Relaxed structures: AlIr on amorphous Al2O3

The learned potential PET-MAD made the oxide and the electrode by melting and quenching. DFT then relaxed the atoms toward forces of 0.1 eV/Å.

A periodic stack of oxide and electrode (Al98Ir39O87), relaxed in r2SCAN:
224
Lattice="10.5 0 0 0 10.5 0 0 0 26.0261" pbc="T T T"
O 10.084 10.134 0.147
O 7.553 8.489 0.236
Al 10.006 3.481 0.556
O 1.885 6.018 0.571
O 6.999 5.755 0.781
Al 0.258 6.469 0.793
O 4.344 1.855 1.248
O 4.157 4.703 1.22
O 1.31 3.237 1.266
O 9.161 2.024 1.41
O 6.733 0.332 1.547
O 6.603 3.295 1.477
O 9.922 5.04 1.524
O 2.495 9.715 1.52
Al 4.928 0.079 1.551
Al 9.989 0.446 1.725
Al 7.476 1.853 1.935
Al 7.276 9.121 1.899
Al 4.926 3.293 2.045
Al 2.793 5.58 1.966
O 0.278 7.817 2.018
O 5.488 8.789 2.029
O 0.887 1.093 2.499
Al 7.035 5.965 2.539
Al 1.841 8.445 2.538
O 8.951 9.741 2.591
O 3.08 7.22 2.694
O 7.796 7.563 2.786
Al 1.369 2.926 3.008
Al 2.443 0.459 3.117
O 4.257 0.312 3.234
Al 4.722 7.705 3.17
Al 9.618 4.814 3.258
Al 9.443 8.024 3.299
O 2.182 4.707 3.405
O 7.888 4.658 3.426
O 5.499 6.133 3.384
O 7.374 1.865 3.691
O 5.315 3.495 3.769
O 9.91 6.348 3.915
O 10.405 3.403 3.982
O 1.665 9.531 3.978
O 2.4 1.998 4.107
Al 7.096 3.507 4.552
O 4.636 8.682 4.64
Al 4.827 4.84 4.828
Al 4.916 10.412 4.811
O 9.9 8.46 5.035
O 9.79 0.722 5.111
Al 8.012 0.997 5.087
Al 2.33 5.27 5.191
O 3.825 6.26 5.314
Al 0.442 9.844 5.279
Al 10.11 2.476 5.513
O 6.657 10.398 5.495
Al 10.087 6.734 5.64
O 3.413 3.925 5.685
O 6.33 4.695 5.749
O 8.328 2.693 5.751
O 3.743 0.69 5.888
Al 2.818 2.283 5.852
O 1.109 6.077 6.012
Al 4.489 7.67 6.066
O 8.731 6.005 6.396
O 6.24 7.575 6.398
O 1.078 2.495 6.496
Al 7.025 5.978 6.763
O 1.256 10.059 6.829
Al 6.928 9.251 7.013
O 3.604 8.67 7.165
Al 3.024 10.369 7.358
Al 1.096 2.437 8.428
Al 0.27 9.918 8.369
Ir 8.553 5.967 8.653
Ir 8.527 9.076 8.84
Ir 3.538 1.685 8.948
Al 8.998 3.516 8.926
Al 3.974 8.234 8.891
Al 6.549 7.538 9.15
Al 3.172 4.062 9.169
Ir 5.865 10.018 9.156
Al 5.991 2.028 9.374
Ir 0.627 4.785 9.44
Al 10.316 7.457 9.44
Ir 9.491 1.224 9.527
Ir 4.705 6.028 9.598
Al 2.329 6.404 9.753
Al 6.86 4.918 10.111
Ir 1.795 8.745 10.181
Al 3.783 10.211 10.446
Ir 1.257 0.621 10.508
Al 7.681 0.04 10.817
Ir 7.737 2.832 11.034
Ir 4.841 3.656 11.049
Ir 8.127 7.321 11.053
Al 9.302 5.137 11.182
Al 2.849 2.164 11.374
Ir 0.192 3.006 11.365
Ir 9.793 9.275 11.559
Ir 5.46 1.114 11.692
Ir 0.674 6.819 11.705
Ir 2.415 4.691 11.808
Al 5.819 6.77 11.789
Ir 3.411 7.384 11.903
Ir 6.209 9.157 12.392
Al 10.201 0.9 12.569
Ir 3.415 10.161 12.841
Ir 7.5 5.206 12.966
Al 1.331 8.823 12.969
Al 6.243 3.033 13.185
Al 8.968 3.168 13.224
Ir 4.631 5.202 13.309
Ir 7.793 0.859 13.388
Al 9.076 7.45 13.365
Ir 3.809 2.465 13.598
Al 1.403 3.152 13.609
Ir 10.437 5.16 13.625
Al 2.344 6.261 13.932
Al 4.578 8.22 13.941
Al 5.232 0.493 14.351
Al 1.834 0.448 14.524
Ir 6.575 6.993 14.629
Al 7.379 9.309 14.636
Ir 9.884 9.511 14.617
Ir 10.142 1.837 14.946
Al 8.54 5.367 15.349
Ir 2.592 8.513 15.28
Al 3.829 4.306 15.395
Ir 6.352 4.311 15.365
Al 7.368 2.06 15.517
Al 0.332 7.355 15.576
Ir 2.179 2.418 15.964
Al 0.507 4.349 16.055
Al 4.564 6.87 16.19
Ir 4.88 2.19 16.389
Ir 5.454 9.209 16.388
Al 3.446 0.189 16.8
Al 8.954 0.322 16.756
Ir 2.379 5.949 16.78
Al 7.656 7.702 16.77
Ir 0.998 10.364 16.823
Ir 8.795 3.438 17.043
Ir 9.662 6.071 17.338
Ir 6.765 0.862 17.631
Al 0.302 2.075 17.555
Ir 9.768 8.667 17.67
Al 3.244 3.612 17.764
Al 2.188 8.283 17.783
Al 6.441 3.472 17.909
O 3.509 8.434 19.006
O 6.052 4.563 19.215
Al 2.575 5.713 19.241
Al 5.237 9.067 19.159
Al 9.128 4.266 19.327
O 2.82 3.861 19.448
O 6.857 10.012 19.533
O 6.307 7.5 19.58
O 9.481 8.362 19.742
Al 7.75 8.525 19.92
O 0.154 3.684 20.075
O 1.573 6.96 20.063
Al 7.177 1.286 20.167
O 8.235 2.83 20.18
Al 5.702 5.919 20.175
O 0.704 1.381 20.363
O 3.93 6.115 20.525
Al 1.75 3.043 20.592
Al 10.43 7.195 20.643
O 9.472 5.689 20.676
Al 3.186 8.124 20.755
Al 9.657 2.047 20.918
O 4.697 9.281 20.979
O 8.636 0.598 21.244
O 5.72 1.348 21.214
O 1.983 9.349 21.242
Al 1.634 0.506 21.535
O 2.794 1.865 21.477
O 7.71 8.477 21.74
O 1.788 4.553 21.774
Al 10.477 4.594 21.775
O 6.289 5.916 21.94
Al 4.41 2.182 22.037
Al 3.259 5.419 22.225
O 4.595 3.924 22.272
O 10.155 2.917 22.362
O 2.901 7.41 22.426
O 0.072 7.576 22.472
Al 8.37 9.939 22.535
Al 5.319 10.185 22.455
Al 6.629 7.479 22.71
Al 1.526 8.663 22.879
Al 6.177 4.409 22.956
O 7.49 3.25 23.084
O 0.888 10.467 23.067
O 6.909 0.104 23.249
O 9.755 5.135 23.336
O 5.279 8.433 23.33
O 4.453 1.041 23.428
Al 9.484 6.781 23.734
Al 7.336 1.681 23.935
Al 9.402 3.395 23.926
O 9.276 9.396 23.932
O 3.438 5.721 23.964
O 7.654 6.987 24.083
Al 3.84 7.535 24.103
O 9.075 1.519 24.258
Al 10.479 0.448 24.534
O 2.45 8.71 24.537
O 5.851 4.722 24.698
O 0.399 3.268 25.021
O 3.506 3.164 25.133
Al 4.604 1.655 25.244
O 6.299 2.184 25.235
O 1.669 0.929 25.376
Al 4.176 4.997 25.383
O 9.973 7.231 25.417
O 8.601 3.877 25.511
O 4.846 6.982 25.529
Al 9.11 8.804 25.553
Al 1.9 2.685 25.687
Al 6.611 7.046 25.653
Al 2.664 9.993 25.777
O 4.366 10.428 25.832
Al 6.938 4.017 25.923

A periodic stack of oxide and electrode (Al98Ir39O87), relaxed in r2SCAN:
224
Lattice="10.5 0 0 0 10.5 0 0 0 27.2731" pbc="T T T"
O 6.129 3.291 0.193
O 8.961 4.232 0.236
Al 2.835 5.554 0.29
Al 5.665 1.6 0.44
O 6.404 5.804 0.362
Al 0.155 0.203 0.512
O 2.683 3.853 0.531
O 3.885 1.133 0.58
Al 3.411 9.885 0.761
O 1.592 9.56 0.852
Al 2.555 2.256 0.961
O 0.924 5.835 1.065
Al 1.06 7.647 1.104
Al 7.42 4.587 1.196
Al 5.625 7.276 1.195
O 9.663 8.017 1.317
Al 10.063 4.888 1.494
O 4.807 9.095 1.536
O 4.051 6.285 1.587
O 10.003 0.869 2.005
O 6.046 1.113 2.107
O 8.628 5.671 2.22
Al 6.088 9.825 2.631
O 2.22 1.984 2.692
O 0.141 3.724 2.691
O 6.545 7.433 2.683
O 1.959 7.576 2.705
O 7.864 9.644 2.729
O 7.008 3.929 2.778
Al 8.6 7.994 2.911
Al 0.448 2.003 2.961
Al 3.218 6.288 3.202
Al 6.384 2.395 3.336
Al 8.986 0.235 3.682
O 2.577 4.691 3.656
Al 7.897 5.246 3.879
O 10.002 8.936 3.856
O 7.797 1.627 4.058
Al 2.938 2.922 4.115
Al 1.002 8.013 4.072
O 4.79 2.665 4.18
O 5.507 9.339 4.185
Al 0.675 4.616 4.271
O 0.037 1.095 4.402
O 8.361 7.008 4.385
Al 5.886 7.37 4.404
O 4.065 7.016 4.616
O 9.348 4.549 4.726
O 6.33 5.606 4.825
O 0.801 6.383 4.785
O 1.37 3.16 5.13
O 1.52 9.103 5.319
O 3.168 1.263 5.525
O 8.699 10.415 5.619
Al 10.24 9.555 5.801
Al 7.838 1.618 5.884
Al 4.76 1.982 5.878
Al 5.679 9.635 5.912
Al 0.434 1.878 5.959
O 6.627 8.137 6.02
O 6.107 0.851 6.086
O 7.225 3.426 6.118
Al 8.171 7.298 6.132
Al 2.588 10.234 6.199
Al 8.915 4.173 6.413
O 4.001 9.182 6.426
Al 5.944 4.803 6.465
Al 3.794 7.306 6.484
O 9.398 2.419 6.574
Al 0.544 6.596 6.558
O 9.812 7.941 6.566
O 0.842 0.31 6.877
O 4.708 3.427 6.856
O 8.078 5.73 6.978
O 0.031 4.996 7.106
O 2.132 6.968 7.159
Ir 5.22 6.605 8.349
Al 4.639 2.93 8.63
Al 7.475 5.456 8.72
Al 0.949 0.114 8.801
Al 0.408 4.573 8.81
Al 2.826 6.602 8.896
Ir 5.762 0.675 9.309
Al 8.257 1.36 9.316
Ir 3.039 1.187 9.569
Al 4.13 9.229 9.699
Ir 0.571 2.383 9.822
Ir 2.653 4.208 9.797
Ir 6.879 3.259 10.015
Al 7.247 9.426 10.148
Al 5.199 5.072 10.157
Ir 1.525 8.539 10.24
Ir 9.171 5.102 10.416
Ir 6.955 7.04 10.545
Al 9.526 7.755 10.528
Ir 9.659 10.304 10.525
Al 1.116 6.1 11.069
Ir 4.125 7.146 11.189
Al 4.885 1.725 11.299
Al 1.433 0.363 11.435
Al 9.2 2.776 11.393
Ir 7.277 0.965 11.82
Al 1.58 3.582 11.87
Ir 4.214 4.028 12.157
Al 5.734 8.631 12.387
Al 6.697 3.456 12.519
Al 8.382 6.359 12.477
Al 2.546 8.476 12.518
Ir 8.146 8.835 12.574
Ir 2.766 1.773 12.906
Ir 0.126 7.611 12.958
Al 9.577 0.256 13.069
Ir 10.311 4.746 13.107
Al 5.568 5.833 13.13
Ir 2.409 5.891 13.21
Ir 8.759 2.49 13.739
Ir 5.302 1.61 13.781
Ir 1.278 10.143 13.859
Al 0.717 2.595 14.242
Ir 4.354 7.659 14.173
Ir 7.644 4.979 14.32
Ir 7.431 0.195 14.547
Al 3.412 3.721 14.537
Al 7.077 7.668 14.65
Al 1.718 7.695 14.859
Al 9.905 6.233 15.042
Al 3.149 0.887 15.12
Ir 9.499 8.881 15.111
Al 5.267 9.788 15.133
Al 6.804 2.832 15.37
Ir 1.439 4.819 15.652
Ir 9.677 0.961 15.764
Ir 9.382 3.646 16.087
Al 6.277 5.381 16.265
Ir 3.178 9.092 16.385
Ir 4.568 2.601 16.514
Al 0.902 9.916 16.51
Ir 1.397 2.067 16.625
Al 3.17 6.488 16.798
Ir 8.323 7.018 16.802
Ir 5.487 7.655 16.843
Al 7.675 9.483 16.835
Ir 0.604 7.41 16.964
Ir 7.622 1.632 17.301
Ir 5.477 0.108 17.518
Al 2.734 3.795 17.608
Al 3.14 0.774 17.716
Al 9.92 5.374 17.924
Al 9.852 2.39 18.168
Ir 7.615 4.291 18.218
Ir 4.82 5.008 18.161
Al 6.782 6.615 18.634
Al 4.226 8.829 18.565
Ir 1.694 5.625 18.707
Al 5.792 2.467 18.797
O 0.132 2.091 19.815
O 3.616 8.26 20.157
O 6.605 7.107 20.349
Al 6.12 4.466 20.453
O 5.614 2.682 20.646
O 1.883 4.516 20.63
Al 10.265 0.603 20.726
O 0.64 9.533 20.657
Al 0.579 5.891 20.874
Al 4.907 7.205 20.95
O 4.604 5.418 21.142
O 9.572 6.957 21.078
Al 2.113 8.666 21.053
O 8.831 10.248 21.21
Al 0.651 3.049 21.36
Al 7.858 6.634 21.518
Al 3.31 4.2 21.743
Al 9.522 8.688 21.675
O 1.716 7.071 21.753
O 7.179 5.069 22.01
O 6.6 0.294 22.08
O 2.225 2.623 22.075
O 10.024 1.692 22.186
O 10.47 4.568 22.151
O 5.21 8.36 22.238
Al 5.64 1.782 22.282
Al 8.266 0.991 22.564
O 7.957 8.055 22.557
O 2.505 9.543 22.573
O 4.487 3.199 22.9
O 7.235 2.478 23
Al 6.784 9.295 23.03
O 4.329 0.68 23.174
O 10.366 8.955 23.22
O 2.978 5.112 23.335
Al 4.191 9.316 23.312
Al 3.096 1.897 23.428
Al 2.238 6.663 23.376
Al 7.22 4.138 23.54
Al 1.209 9.988 23.712
Al 10.383 4.833 23.873
O 8.109 10.423 24.07
O 0.643 6.418 24.185
O 3.299 7.794 24.215
O 1.592 1.081 24.267
Al 4.083 4.263 24.466
O 8.698 4.606 24.45
O 5.682 9.209 24.457
Al 10.319 7.937 24.687
O 5.923 4.421 24.769
O 3.127 2.837 25.011
O 0.423 3.724 25.206
O 1.175 9.028 25.257
Al 1.506 2.35 25.529
Al 8.127 0.536 25.714
O 8.788 2.057 25.805
O 9.128 7.525 25.796
Al 2.688 8.29 25.765
Al 9.237 3.644 25.884
O 3.985 5.26 26.093
Al 5.713 9.402 26.166
O 3.927 9.352 26.408
O 6.44 0.504 26.519
Al 5.605 4.715 26.508
O 9.212 10.086 26.851
O 2.274 7.223 27.032
O 1.205 1.592 27.145
O 6.75 8.365 27.217
Al 8.598 8.394 27.162

A periodic stack of oxide and electrode (Al98Ir39O87), relaxed in r2SCAN:
224
Lattice="10.5 0 0 0 10.5 0 0 0 27.4602" pbc="T T T"
O 4.998 2.291 0.122
O 4.201 5.151 0.137
O 10.48 7.387 0.085
Al 6.13 8.489 0.251
O 7.08 4.1 0.41
O 6.015 10.183 0.387
O 0.636 1.63 0.565
Al 5.388 3.95 0.642
Al 0.927 3.378 0.696
O 7.807 8.067 0.73
O 4.739 7.562 0.83
Al 2.693 5.236 1.073
O 0.633 9.599 1.147
Al 5.951 1.169 1.185
Al 8.225 3.447 1.504
O 9.977 3.925 1.563
O 7.678 1.705 1.726
O 2.428 3.601 1.749
Al 0.521 7.88 1.818
O 1.889 6.592 1.888
Al 0.983 0.583 2.013
O 5.099 3.969 2.433
O 9.511 6.914 2.454
O 4.946 1.4 2.641
Al 4.766 7.399 2.588
Al 7.911 7.697 2.568
O 2.529 0.985 2.676
O 6.418 6.679 2.676
Al 3.562 2.691 2.835
Al 9.759 5.201 2.922
Al 8.414 0.629 2.956
O 8.082 4.483 2.962
O 4.512 9.002 3.02
O 7.81 9.45 3.116
Al 3.938 0.047 3.217
O 10.194 0.798 3.194
Al 6.368 4.975 3.228
O 3.836 6.268 3.608
O 1.05 8.195 3.646
Al 2.013 6.591 3.73
O 0.642 5.372 4.019
O 8.187 1.268 4.566
O 2.944 2.899 4.562
O 7.907 7.446 4.75
O 6.431 4.984 4.937
O 4.058 0.226 4.951
Al 7.78 9.173 4.953
Al 10.084 0.825 5.058
Al 0.467 8.802 5.238
O 9.409 9.672 5.298
O 2.276 6.528 5.505
Al 4.04 6.335 5.555
Al 3.852 1.796 5.677
Al 7.78 5.976 5.689
O 4.976 7.77 5.694
O 1.174 10.359 5.746
Al 6.962 1.485 5.807
O 10.432 2.421 5.753
O 6.557 10.16 5.832
O 5.431 2.398 5.913
Al 1.613 3 5.9
O 9.349 5.138 5.865
Al 0.583 5.85 5.913
Al 4.864 9.448 5.958
O 7.64 2.954 6.511
Al 6.077 4.075 6.505
O 0.184 7.576 6.469
O 4.435 4.956 6.652
O 2.549 1.815 6.844
O 1.25 4.436 6.826
Al 9.281 3.551 6.859
O 7.053 5.516 7.207
Al 2.117 0.084 7.344
O 3.793 9.844 7.291
Al 0.271 8.082 8.264
Al 4.113 5.137 8.471
Al 1.293 4.538 8.751
Al 7.582 5.312 8.891
Al 4.008 9.222 9.009
Ir 2.327 6.893 9.209
Ir 9.431 3.526 9.3
Ir 5.577 7.059 9.286
Al 0.326 1.523 9.428
Al 7.963 7.862 9.462
Ir 9.87 6.196 9.583
Ir 1.561 9.865 9.633
Ir 6.411 9.911 9.589
Al 7.693 1.676 9.671
Ir 3.265 3.241 9.789
Ir 9.248 9.923 9.841
Ir 5.958 3.813 9.969
Al 5.047 1.379 10.326
Al 0.075 8.052 11.005
Al 2.35 1.348 11.133
Al 2.871 8.193 11.227
Ir 0.761 3.317 11.34
Al 1.581 5.777 11.274
Al 8.055 3.967 11.431
Al 5.768 5.96 11.417
Ir 5.334 8.449 11.515
Al 9.522 1.386 11.764
Al 7.501 9.945 11.789
Al 3.272 3.869 12.08
Ir 6.944 1.909 12.258
Ir 9.724 5.579 12.337
Ir 9.809 9.608 12.715
Ir 2.064 10.064 12.708
Ir 4.346 1.76 12.756
Ir 3.609 6.218 12.823
Ir 5.581 4.253 13.205
Ir 1.171 7.516 13.19
Ir 9.596 3.078 13.538
Al 8.678 7.541 13.477
Al 3.88 8.594 13.566
Ir 1.817 2.23 13.651
Ir 6.236 7.114 13.675
Ir 1.406 4.823 13.755
Ir 5.962 10.081 13.779
Al 7.886 4.95 13.91
Al 8.332 0.581 14.15
Al 0.524 0.411 14.553
Al 6.141 2.222 14.688
Al 3.389 0.548 14.761
Al 3.522 3.711 14.823
Al 0.048 6.349 15.22
Al 2.73 6.543 15.247
Ir 2.062 9.017 15.279
Al 5.733 5.548 15.46
Ir 9.824 8.806 15.452
Al 7.171 8.788 15.565
Al 0.302 3.407 15.661
Ir 8.138 6.418 15.838
Ir 4.686 8.232 15.842
Ir 8.153 3.653 16.192
Ir 5.315 0.398 16.323
Ir 9.497 1.195 16.337
Ir 5.145 3.295 16.725
Ir 2.317 3.539 17.084
Al 7.164 1.685 17.243
Ir 3.969 5.661 17.17
Al 0.702 10.03 17.287
Ir 10.12 5.276 17.409
Ir 1.357 7.486 17.374
Ir 3.193 9.789 17.504
Ir 8.035 9.869 17.559
Ir 6.336 7.562 17.729
Al 9.228 7.658 17.738
Al 3.563 1.618 17.762
Al 6.806 5.059 17.874
Al 9.759 2.979 18.155
Al 3.908 7.706 18.491
Al 1.783 5.308 18.582
Al 5.81 9.866 18.572
O 9.128 2.938 19.933
Al 7.674 4.074 20.108
O 3.734 7.772 20.337
O 5.55 10.394 20.344
O 2.146 5.157 20.474
O 0.88 7.603 20.906
O 1.105 2.434 21.046
Al 2.475 6.785 21.001
Al 4.289 9.322 21.014
O 6.477 2.848 21.102
O 0.001 0.062 21.187
Al 9.842 1.861 21.225
O 8.121 5.516 21.21
O 2.736 10.22 21.183
Al 6.524 1.052 21.267
Al 9.464 6.807 21.263
Al 1.193 9.307 21.313
O 8.216 0.826 21.445
O 3.539 2.722 21.503
Al 2.067 3.811 21.572
O 8.654 8.272 21.614
Al 2.357 1.343 21.73
Al 5.053 3.532 21.918
O 5.344 5.207 21.875
Al 9.023 9.878 21.987
Al 6.889 5.663 22.554
O 4.742 8.839 22.634
O 10.19 6.266 22.807
O 2.747 6.821 22.772
O 5.782 0.81 22.868
O 9.83 2.545 22.925
O 1.105 8.96 23.083
O 1.724 1.173 23.375
O 2.038 3.939 23.389
Al 1.102 7.218 23.393
O 6.209 6.951 23.57
Al 4.323 7.272 23.634
O 9.398 10.206 23.705
O 5.011 3.359 23.763
O 7.957 4.817 23.802
Al 5.193 9.909 24.03
Al 8.712 3.223 24.106
Al 0.673 10.385 24.138
Al 5.896 1.924 24.23
Al 0.81 2.671 24.176
Al 9.581 5.718 24.443
Al 3.501 4.146 24.533
O 7.638 1.876 24.726
O 6.913 9.494 24.677
O 4.035 5.851 24.925
Al 7.031 7.708 24.88
O 4.035 8.726 24.907
Al 8.31 0.115 25.013
O 10.073 4.004 24.96
O 0.697 6.507 24.961
O 4.899 0.85 25.167
O 0.233 1.327 25.337
O 8.642 7.176 25.387
O 1.125 9.461 25.632
O 2.991 2.946 25.706
Al 2.789 9.13 26.125
O 5.978 7.45 26.242
Al 3.817 1.552 26.389
O 9.149 9.949 26.483
Al 1.172 6.529 26.605
Al 4.377 6.672 26.613
O 2.697 7.418 26.723
Al 0.446 0.218 26.799
O 2.893 0.184 26.944
Al 9.057 8.169 26.903
O 1.414 4.905 27.306

A periodic stack of oxide and electrode (Al98Ir39O87), relaxed in r2SCAN:
224
Lattice="10.5 0 0 0 10.5 0 0 0 27.7645" pbc="T T T"
O 4.593 3.002 0.067
Al 3.685 1.467 0.206
Al 9.3 5.475 0.384
O 5.685 7.671 0.443
O 5.002 0.109 0.472
Al 2.104 5.604 0.507
Al 6.199 3.415 0.703
O 8.66 3.773 0.653
Al 4.417 8.956 0.66
Al 9.739 9.775 0.788
Al 6.702 0.174 0.909
O 0.443 5.107 0.857
O 1.135 9.76 0.91
O 9.786 1.017 1.025
O 7.063 1.893 0.962
O 8.185 6.582 0.958
O 2.189 7.25 1.176
Al 1.198 1.022 1.52
Al 8.786 2.28 1.741
O 5.788 4.944 1.676
Al 6.653 6.641 1.662
O 3.081 1.475 1.972
O 2.58 4.669 2.043
O 3.897 9.015 2.35
O 9.358 9.045 2.35
O 0.469 2.532 2.545
Al 0.829 4.258 2.451
O 6.634 9.805 2.466
Al 4.237 4.848 2.676
Al 2.857 7.639 2.782
O 0.976 0.162 3.265
O 8.062 2.263 3.31
O 4.19 6.511 3.255
O 6.911 7.35 3.306
Al 3.697 2.035 3.524
Al 7.945 8.998 3.509
Al 0.215 9.108 3.543
Al 5.113 9.743 3.481
O 10.297 4.817 3.668
O 5.095 0.976 3.83
O 4.538 3.607 3.865
O 1.516 7.879 3.919
Al 0.721 1.644 4.179
Al 6.827 1.513 4.266
Al 5.508 7.042 4.414
O 2.301 2.379 4.558
O 9.395 8.719 4.708
O 7.576 10.451 4.744
O 5.061 8.646 4.803
Al 9.916 4.672 5.346
O 2.277 5.496 5.394
O 5.806 5.611 5.415
O 10.319 0.968 5.497
Al 1.337 6.925 5.522
O 6.405 2.554 5.629
Al 5.159 3.865 5.721
Al 2.241 3.791 5.809
O 10.195 6.324 5.836
Al 8.829 0.14 5.998
O 0.487 3.401 6.058
O 8.366 4.393 6.16
Al 9.481 7.874 6.29
O 3.731 3.471 6.625
Al 7.132 5.595 6.661
O 7.777 7.198 6.728
O 0.872 8.272 6.657
Al 7.545 2.98 6.979
O 8.58 1.596 7.057
Al 10.43 1.965 7.205
O 8.824 9.32 7.165
O 6.251 4.218 7.451
O 0.721 0.425 7.883
Al 7.548 8.369 8.136
Al 1.06 9.188 8.176
Ir 3.389 2.987 9.069
Al 5.659 4.069 9.179
Al 1.405 1.176 9.418
Ir 0.036 3.248 9.419
Al 4.059 0.613 9.58
Al 1.616 5.127 9.69
Ir 6.554 6.544 9.854
Al 4.432 8.052 10.042
Ir 6.421 9.554 10.038
Al 8.477 0.727 10.229
Al 9.028 5.917 10.183
Ir 8.756 8.482 10.24
Ir 6.156 1.718 10.307
Ir 8.17 3.539 10.317
Ir 0.812 7.422 10.293
Ir 2.329 9.404 10.262
Ir 3.908 5.68 10.665
Ir 2.329 3.123 11.272
Al 10.255 2.206 11.675
Al 5.886 4.683 11.713
Ir 10.276 10.16 11.719
Ir 10.484 4.753 11.931
Al 7.133 7.526 11.947
Ir 4.615 10.108 11.963
Al 2.228 0.633 12.096
Al 4.59 2.115 12.177
Al 1.708 6.465 12.399
Ir 9.681 7.351 12.37
Al 7.444 2.447 12.506
Al 4.49 6.997 12.669
Al 7.935 9.975 12.78
Ir 7.909 5.178 12.882
Al 3.394 4.394 13.105
Ir 1.307 2.692 13.632
Ir 6.012 8.734 13.822
Al 3.254 9.089 13.821
Ir 9.333 1.229 14.015
Ir 5.624 3.583 13.997
Al 10.362 8.949 14.04
Al 9.654 3.812 14.112
Ir 6.207 0.845 14.158
Al 8.107 7.285 14.415
Ir 1.517 0.21 14.526
Ir 2.942 6.515 14.545
Ir 5.834 6.132 14.668
Ir 0.137 6.288 14.68
Al 3.419 2.111 14.967
Al 7.636 2.532 15.332
Al 1.561 4.473 15.294
Ir 8.157 9.589 15.403
Ir 8.104 4.996 15.622
Ir 4.062 10.345 15.799
Al 0.448 2.104 15.935
Al 4.144 4.723 15.889
Al 4.677 7.903 16.016
Ir 1.895 8.419 16.015
Al 10.413 9.929 16.441
Al 9.669 7.392 16.585
Ir 5.175 2.512 16.683
Al 6.505 0.44 16.774
Ir 7.282 7.39 16.925
Ir 8.951 1.24 17.135
Ir 1.886 0.513 17.31
Ir 2.405 3.296 17.261
Ir 10.141 4.123 17.447
Ir 6.123 5.036 17.444
Al 1.213 6.026 17.704
Al 7.56 3.104 17.838
Ir 3.635 6.397 17.772
Al 8.315 9.363 18.043
Ir 5.493 9.107 18.084
Al 4.176 0.809 18.156
Al 8.373 5.644 18.245
Al 3.042 8.888 18.187
Ir 0.45 8.407 18.391
Al 4.267 3.98 18.632
Al 0.484 2.076 18.665
Al 5.861 6.878 19.05
Al 10.023 4.299 20.009
O 8.686 5.732 20.083
Al 9.871 7.114 20.289
O 0.274 2.628 20.393
O 4.039 3.848 20.454
O 0.582 8.395 20.521
O 0.546 5.599 20.839
O 6.315 6.285 20.945
O 8.561 8.04 21.219
O 8.716 0.652 21.326
Al 4.945 5.14 21.344
O 8.755 3.688 21.368
O 2.369 1.124 21.495
Al 3.083 2.695 21.463
Al 9.536 2.112 21.581
Al 7.669 5.018 21.682
Al 1.9 5.628 21.944
O 3.632 6.169 21.937
Al 1.298 8.731 22.001
Al 8.879 9.612 21.979
O 3.005 9.12 22.13
Al 7.112 7.557 22.242
Al 3.588 0.328 22.433
O 6.095 4.202 22.374
O 4.403 2.017 22.527
O 2.278 3.926 22.525
O 10.493 9.581 22.841
O 1.5 7.129 22.902
Al 3.711 7.677 22.958
O 5.484 7.869 22.978
O 7.951 6.168 23.143
O 7.497 9.234 23.098
O 9.811 2.133 23.368
Al 5.633 2.834 23.497
Al 5.958 9.313 23.941
O 4.493 10.288 23.854
O 6.926 1.878 24.13
Al 2.807 3.839 24.245
O 10.354 5.117 24.272
Al 8.538 1.44 24.491
Al 10.426 3.36 24.508
O 2.529 5.51 24.598
Al 1.006 6.516 24.629
Al 10.493 9.457 24.588
O 10.105 7.681 24.695
O 3.36 7.995 24.687
O 4.482 3.574 24.781
Al 8.844 6.354 24.777
O 1.569 2.771 24.988
O 8.987 10.294 25.136
O 1.381 10.237 25.271
Al 3.82 9.633 25.518
O 9.174 2.686 25.657
O 7.721 7.547 25.74
O 5.626 9.052 25.689
O 5.104 6.154 25.875
Al 3.309 6.58 25.853
Al 1.895 1.261 25.987
O 3.595 0.822 26.173
Al 4.798 4.335 26.434
O 8.968 5.344 26.359
O 1.552 6.936 26.408
Al 6.086 7.483 26.416
Al 8.563 8.984 26.36
Al 8.262 3.76 26.656
O 6.556 4.004 26.791
O 3.306 5.172 27.1
O 3.277 8.761 27.099
O 10.114 8.669 27.153
Al 1.481 8.402 27.563
O 1.811 1.712 27.672
O 7.929 9.816 27.759
